Relaxed structures: GaSr on amorphous SiO2

The learned potential PET-MAD made the oxide and the electrode by melting and quenching. DFT then relaxed the atoms toward forces of 0.1 eV/Å.

A periodic stack of oxide and electrode (Ga16O68Si34Sr16), relaxed in r2SCAN:
134
Lattice="10.5 0 0 0 10.5 0 0 0 25.906" pbc="T T T"
O 4.679 1.999 0.33
Si 8.99 7.934 1.003
Si 6.086 9.275 1.248
O 2.666 0.74 1.26
O 7.566 8.648 1.303
O 10.095 8.927 1.612
O 9.325 6.492 1.696
Si 5.185 1.739 1.844
O 5.923 0.295 1.891
O 5.215 8.207 2.085
O 0.534 0.691 2.363
O 5.854 3.091 2.53
O 1.412 6.274 2.572
Si 2.079 1.146 2.772
Si 10.12 9.983 2.812
O 3.867 2.012 2.922
O 3.598 4.715 2.938
Si 10.324 6.013 2.899
O 10.178 4.436 3.204
O 8.619 10.467 3.255
Si 4.513 3.49 3.444
O 1.508 2.537 3.514
Si 2.65 5.905 3.564
Si 5.129 7.707 3.594
O 3.627 7.171 3.802
O 2.646 0.035 3.871
Si 0.115 3.165 4.119
O 6.202 6.584 4.128
O 9.245 2.291 4.199
O 9.887 6.852 4.212
O 0.265 9.363 4.162
O 5.467 8.989 4.549
Si 8.459 0.93 4.557
O 6.878 1.096 4.909
O 4.739 3.648 5.021
O 2.031 5.518 4.993
Si 2.925 10.461 5.459
O 4.162 1.022 5.718
O 0.472 3.526 5.668
Si 6.676 6.456 5.697
Si 0.086 9.804 5.706
O 9.266 0.251 5.818
Si 9.695 7.019 5.803
O 8.088 7.135 6.038
Si 5.763 1.052 6.103
O 6.723 4.902 6.108
Si 5.139 8.87 6.138
O 1.451 0.089 6.181
O 3.52 9.084 6.185
Si 1.285 4.857 6.343
Si 5.472 3.892 6.476
O 10.337 8.385 6.456
O 10.358 5.794 6.592
O 5.552 7.349 6.573
O 6.037 2.407 6.945
O 5.938 10.095 6.896
O 4.734 4.509 7.719
Sr 3.389 6.433 8.206
Sr 10.261 3.29 8.479
Sr 6.25 3.924 9.723
Sr 6.394 10.077 9.847
Sr 9.616 7.711 10.019
Ga 9.237 0.873 10.283
Sr 2.308 0.166 10.453
Ga 2.009 7.41 10.834
Ga 4.694 7.383 10.897
Ga 9.998 4.811 11.238
Ga 0.363 2.428 11.598
Ga 8.324 2.768 12.115
Sr 2.88 4.57 12.268
Ga 5.807 8.708 12.744
Ga 0.391 6.666 12.841
Sr 7.426 5.929 13.195
Ga 2.187 1.529 13.286
Sr 9.58 10.194 13.343
Sr 5.656 1.525 13.377
Sr 2.603 8.781 13.764
Sr 10.421 3.764 14.56
Ga 6.84 9.317 14.913
Ga 5.075 7.549 15.086
Ga 10.131 7.1 15.168
Ga 3.226 2.899 15.337
Ga 1.444 0.937 15.675
Ga 5.479 3.851 16.052
Ga 0.649 9.142 16.334
Sr 2.698 6.041 16.41
Sr 8.187 1.231 16.872
Sr 7.437 6.696 17.033
Sr 4.576 10.409 17.005
O 6.758 0.076 18.412
Si 10.325 9.406 18.554
O 6.298 8.054 19.035
O 8.783 8.802 18.962
O 10.129 0.485 19.193
Si 7.3 9.4 19.319
O 0.916 8.791 19.663
O 4.7 6.021 19.776
O 3.725 8.523 19.762
O 2.172 6.49 19.885
Si 5.079 7.598 20.006
Si 2.191 8.085 20.274
O 0.566 2.639 20.381
O 2.849 4.04 20.467
Si 0.011 1.125 20.615
Si 3.341 5.569 20.572
O 7.169 9.694 20.929
Si 1.513 3.584 21.288
O 5.6 7.75 21.53
O 1.045 0.289 21.618
O 9.319 1.025 21.776
O 0.721 4.924 21.789
O 2.188 8.188 21.901
O 3.57 6.007 22.128
Si 6.547 8.896 22.187
O 1.969 2.811 22.633
Si 10.394 0.291 22.811
Si 2.852 7.192 23.003
O 7.694 8.201 23.091
O 5.578 9.803 23.125
O 9.738 6.537 23.21
Si 0.478 5.491 23.304
O 10.032 9.318 23.37
Si 9.162 7.976 23.725
O 1.719 6.399 23.853
O 0.243 1.347 24.008
Si 1.174 2.695 24.045
O 3.781 8.064 24.004
O 0.365 4.123 24.224
Si 4.576 9.446 24.356
O 3.531 0.155 24.681
O 2.274 2.469 25.202
O 9.107 7.819 25.32
O 5.518 9.263 25.655
Si 3.251 1.321 25.783
